Relaxed structures from a DFT study of CH adsorbed on Si-terminated Mo3Si(110)

They can include metastable forms and reference structures, such as a clean host or a free molecule. Learned potentials proposed many of the starting structures, and made any amorphous part.

A slab (CHMo48Si24), relaxed in rev-vdW-DF2 with the first 32 atoms held:
74
Lattice="11.9807 0 0 -3.9936 11.2955 0 0 0 22.5" pbc="T T F"
Si 5.99 0 6
Si 9.984 1.412 6
Si 1.997 2.824 6
Si 5.99 4.236 6
Si -1.997 5.648 6
Si 1.997 7.06 6
Si 5.99 8.472 6
Si -1.997 9.884 6
Mo 0.499 0.706 6.865
Mo 3.494 0.706 6.865
Mo -0.499 3.53 6.865
Mo 8.486 3.53 6.865
Mo 4.493 6.354 6.865
Mo 7.488 6.354 6.865
Mo 0.499 9.178 6.865
Mo 3.494 9.178 6.865
Mo 7.987 0.706 7.729
Mo 5.99 2.118 7.729
Mo 3.994 3.53 7.729
Mo 1.997 4.942 7.729
Mo 0 6.354 7.729
Mo -1.997 7.766 7.729
Mo 7.987 9.178 7.729
Mo 5.99 10.589 7.729
Mo 1.498 2.118 8.594
Mo 10.483 2.118 8.594
Mo 6.489 4.942 8.594
Mo 9.485 4.942 8.594
Mo 2.496 7.766 8.594
Mo 5.491 7.766 8.594
Mo -1.498 10.589 8.594
Mo 1.498 10.589 8.594
Si 0.006 0.008 9.431
Si 3.986 1.397 9.439
Si 7.996 2.837 9.439
Si -0.009 4.224 9.44
Si 3.997 5.663 9.429
Si 7.981 7.048 9.437
Si 0.007 8.487 9.441
Si 3.995 9.874 9.434
Mo 9.432 0.636 10.336
Mo 6.552 0.778 10.317
Mo 5.431 3.44 10.316
Mo 2.559 3.617 10.316
Mo 1.436 6.27 10.323
Mo -1.437 6.437 10.318
Mo -2.558 9.098 10.319
Mo 6.552 9.254 10.32
Mo -0.006 2.119 11.144
Mo 5.977 6.335 11.136
Mo 2.002 0.714 11.167
Mo 9.991 3.551 11.164
Mo 7.988 4.946 11.16
Mo 3.994 7.777 11.161
Mo 1.99 9.177 11.171
Mo -0.001 10.589 11.165
Mo 4.454 2.054 12.107
Mo 7.516 2.202 12.087
Mo 0.449 4.877 12.11
Mo 3.536 5.007 12.105
Mo 8.428 7.706 12.111
Mo -0.459 7.842 12.106
Mo 4.473 10.494 12.13
Mo 7.525 10.725 12.122
Si 6.049 0.06 12.699
Si 2.036 2.89 12.683
Si 5.938 4.183 12.689
Si -1.955 5.733 12.692
Si 1.947 6.995 12.69
Si 6.05 8.476 12.688
Si -2.063 9.838 12.699
Si 9.91 1.424 12.755
C 6.032 11.004 13.59
H 5.992 10.838 14.672

A slab (CHMo48Si24), relaxed in rev-vdW-DF2 with the first 32 atoms held:
74
Lattice="11.9807 0 0 -3.9936 11.2955 0 0 0 22.5" pbc="T T F"
Si 5.99 0 6
Si 9.984 1.412 6
Si 1.997 2.824 6
Si 5.99 4.236 6
Si -1.997 5.648 6
Si 1.997 7.06 6
Si 5.99 8.472 6
Si -1.997 9.884 6
Mo 0.499 0.706 6.865
Mo 3.494 0.706 6.865
Mo -0.499 3.53 6.865
Mo 8.486 3.53 6.865
Mo 4.493 6.354 6.865
Mo 7.488 6.354 6.865
Mo 0.499 9.178 6.865
Mo 3.494 9.178 6.865
Mo 7.987 0.706 7.729
Mo 5.99 2.118 7.729
Mo 3.994 3.53 7.729
Mo 1.997 4.942 7.729
Mo 0 6.354 7.729
Mo -1.997 7.766 7.729
Mo 7.987 9.178 7.729
Mo 5.99 10.589 7.729
Mo 1.498 2.118 8.594
Mo 10.483 2.118 8.594
Mo 6.489 4.942 8.594
Mo 9.485 4.942 8.594
Mo 2.496 7.766 8.594
Mo 5.491 7.766 8.594
Mo -1.498 10.589 8.594
Mo 1.498 10.589 8.594
Si 0.008 0.016 9.441
Si 3.995 1.403 9.435
Si 7.993 2.831 9.431
Si -0.008 4.221 9.439
Si 4.003 5.66 9.439
Si 7.978 7.049 9.44
Si 0.004 8.486 9.429
Si 3.987 9.872 9.437
Mo 9.423 0.626 10.319
Mo 6.551 0.782 10.321
Mo 5.438 3.46 10.336
Mo 2.559 3.601 10.316
Mo 1.438 6.263 10.316
Mo -1.435 6.441 10.316
Mo -2.557 9.094 10.323
Mo 6.55 9.261 10.318
Mo 7.981 4.943 11.143
Mo 1.983 9.159 11.136
Mo 1.99 0.706 11.171
Mo -0.002 2.118 11.166
Mo 9.988 3.537 11.167
Mo 5.998 6.376 11.164
Mo 3.994 7.771 11.161
Mo 0 10.6 11.16
Mo 4.475 2.024 12.131
Mo 7.523 2.253 12.124
Mo 0.459 4.878 12.107
Mo 3.522 5.026 12.085
Mo 8.436 7.701 12.11
Mo -0.458 7.83 12.106
Mo 4.433 10.531 12.111
Mo 7.528 10.666 12.106
Si 6.048 0.001 12.687
Si 9.917 1.367 12.699
Si 2.055 2.885 12.7
Si -1.959 5.714 12.683
Si 1.944 7.006 12.688
Si 6.032 8.558 12.693
Si -2.046 9.82 12.69
Si 5.917 4.254 12.755
C 6.033 2.547 13.594
H 5.99 2.376 14.675

A slab (CHMo48Si24), relaxed in rev-vdW-DF2 with the first 32 atoms held:
74
Lattice="11.9807 0 0 -3.9936 11.2955 0 0 0 22.5" pbc="T T F"
Si 5.99 0 6
Si 9.984 1.412 6
Si 1.997 2.824 6
Si 5.99 4.236 6
Si -1.997 5.648 6
Si 1.997 7.06 6
Si 5.99 8.472 6
Si -1.997 9.884 6
Mo 0.499 0.706 6.865
Mo 3.494 0.706 6.865
Mo -0.499 3.53 6.865
Mo 8.486 3.53 6.865
Mo 4.493 6.354 6.865
Mo 7.488 6.354 6.865
Mo 0.499 9.178 6.865
Mo 3.494 9.178 6.865
Mo 7.987 0.706 7.729
Mo 5.99 2.118 7.729
Mo 3.994 3.53 7.729
Mo 1.997 4.942 7.729
Mo 0 6.354 7.729
Mo -1.997 7.766 7.729
Mo 7.987 9.178 7.729
Mo 5.99 10.589 7.729
Mo 1.498 2.118 8.594
Mo 10.483 2.118 8.594
Mo 6.489 4.942 8.594
Mo 9.485 4.942 8.594
Mo 2.496 7.766 8.594
Mo 5.491 7.766 8.594
Mo -1.498 10.589 8.594
Mo 1.498 10.589 8.594
Si -0.002 0.009 9.433
Si 3.986 1.4 9.432
Si 7.987 2.836 9.434
Si -0.011 4.223 9.432
Si 4.013 5.656 9.439
Si 0.011 8.481 9.435
Si 3.99 9.874 9.437
Si 7.962 7.042 9.47
Mo 9.418 0.629 10.312
Mo 6.547 0.79 10.321
Mo 5.426 3.449 10.317
Mo 2.554 3.618 10.316
Mo 1.437 6.264 10.316
Mo -1.449 6.44 10.316
Mo -2.547 9.115 10.286
Mo 6.549 9.244 10.365
Mo 3.969 7.752 11.121
Mo 1.998 0.707 11.152
Mo 0.008 2.125 11.153
Mo 9.986 3.514 11.157
Mo 7.999 4.911 11.153
Mo 5.975 6.35 11.244
Mo 1.99 9.178 11.155
Mo -0.005 10.59 11.162
Mo 4.432 2.035 12.1
Mo 7.532 2.177 12.113
Mo 0.447 4.879 12.098
Mo 3.522 4.997 12.116
Mo 8.471 7.656 12.125
Mo -0.467 7.828 12.096
Mo 4.435 10.541 12.117
Mo 7.563 10.702 12.075
Si 6.029 0.06 12.695
Si 9.939 1.348 12.684
Si 2.042 2.889 12.685
Si 5.92 4.127 12.693
Si -1.945 5.683 12.697
Si 1.959 7.003 12.685
Si -2.052 9.81 12.689
Si 5.979 8.65 12.801
C 6.755 7.052 13.204
H 6.765 6.482 14.137

A slab (CHMo48Si24), relaxed in rev-vdW-DF2 with the first 32 atoms held:
74
Lattice="11.9807 0 0 -3.9936 11.2955 0 0 0 22.5" pbc="T T F"
Si 5.99 0 6
Si 9.984 1.412 6
Si 1.997 2.824 6
Si 5.99 4.236 6
Si -1.997 5.648 6
Si 1.997 7.06 6
Si 5.99 8.472 6
Si -1.997 9.884 6
Mo 0.499 0.706 6.865
Mo 3.494 0.706 6.865
Mo -0.499 3.53 6.865
Mo 8.486 3.53 6.865
Mo 4.493 6.354 6.865
Mo 7.488 6.354 6.865
Mo 0.499 9.178 6.865
Mo 3.494 9.178 6.865
Mo 7.987 0.706 7.729
Mo 5.99 2.118 7.729
Mo 3.994 3.53 7.729
Mo 1.997 4.942 7.729
Mo 0 6.354 7.729
Mo -1.997 7.766 7.729
Mo 7.987 9.178 7.729
Mo 5.99 10.589 7.729
Mo 1.498 2.118 8.594
Mo 10.483 2.118 8.594
Mo 6.489 4.942 8.594
Mo 9.485 4.942 8.594
Mo 2.496 7.766 8.594
Mo 5.491 7.766 8.594
Mo -1.498 10.589 8.594
Mo 1.498 10.589 8.594
Si 0.007 0.009 9.421
Si 3.981 1.397 9.441
Si 7.996 2.834 9.436
Si -0.009 4.226 9.436
Si 4.006 5.662 9.442
Si 7.98 7.051 9.421
Si 0.008 8.482 9.439
Si 3.985 9.873 9.439
Mo 9.427 0.624 10.32
Mo 6.547 0.79 10.319
Mo 5.429 3.442 10.322
Mo 2.558 3.618 10.322
Mo 1.44 6.27 10.319
Mo -1.44 6.435 10.32
Mo -2.542 9.094 10.32
Mo 6.536 9.261 10.32
Mo 1.99 0.688 11.161
Mo 0.006 2.132 11.161
Mo 9.984 3.53 11.159
Mo 7.981 4.928 11.161
Mo 5.997 6.372 11.161
Mo 3.99 7.759 11.162
Mo 1.997 9.178 11.162
Mo 0.003 10.596 11.162
Mo 4.445 2.049 12.11
Mo 7.538 2.176 12.106
Mo 0.449 4.883 12.106
Mo 3.542 5.011 12.11
Mo 8.397 7.653 12.092
Mo -0.452 7.835 12.109
Mo 4.446 10.521 12.108
Mo 7.578 10.702 12.092
Si 6.041 0.063 12.692
Si 9.951 1.355 12.696
Si 2.045 2.887 12.686
Si 5.942 4.172 12.686
Si -1.964 5.705 12.696
Si 1.946 6.996 12.692
Si 6.079 8.599 12.748
Si -2.086 9.757 12.748
C 7.986 9.177 13.541
H 7.987 9.177 14.638
